Relaxed crystal structures

Sr3Ga2N4 (Pnna), relaxed in r2SCAN+rVV10:
{"group": "Pnna", "cell": {"a": 5.927, "b": 10.22, "c": 9.483}, "sites": [["Sr", "4c", 0.25, 0, 0.0968], ["Sr", "8e", 0.1102, 0.1548, 0.4133], ["Ga", "4c", 0.25, 0, 0.771], ["Ga", "4d", 0.66, 0.25, 0.25], ["N", "8e", 0.0069, 0.0948, 0.6687], ["N", "8e", 0.1268, 0.6475, 0.623]]}

Sr3Al2N4 (Pnna), relaxed in r2SCAN+rVV10:
{"group": "Pnna", "cell": {"a": 5.894, "b": 9.95, "c": 9.521}, "sites": [["Sr", "4c", 0.25, 0, 0.0957], ["Sr", "8e", 0.1174, 0.1554, 0.4156], ["Al", "4c", 0.25, 0, 0.7706], ["Al", "4d", 0.6686, 0.25, 0.25], ["N", "8e", 0.0194, 0.0966, 0.6706], ["N", "8e", 0.1333, 0.6465, 0.627]]}

Ba3Al2P4 (Pnma), relaxed in r2SCAN+rVV10:
{"group": "Pnma", "cell": {"a": 7.264, "b": 11.532, "c": 11.602}, "sites": [["Ba", "4c", 0.0963, 0.25, 0.2341], ["Ba", "8d", 0.0784, 0.0772, 0.8614], ["Al", "8d", 0.0582, 0.125, 0.536], ["P", "4c", 0.3074, 0.25, 0.4721], ["P", "4c", 0.4096, 0.25, 0.8308], ["P", "8d", 0.1531, 0.5568, 0.6128]]}
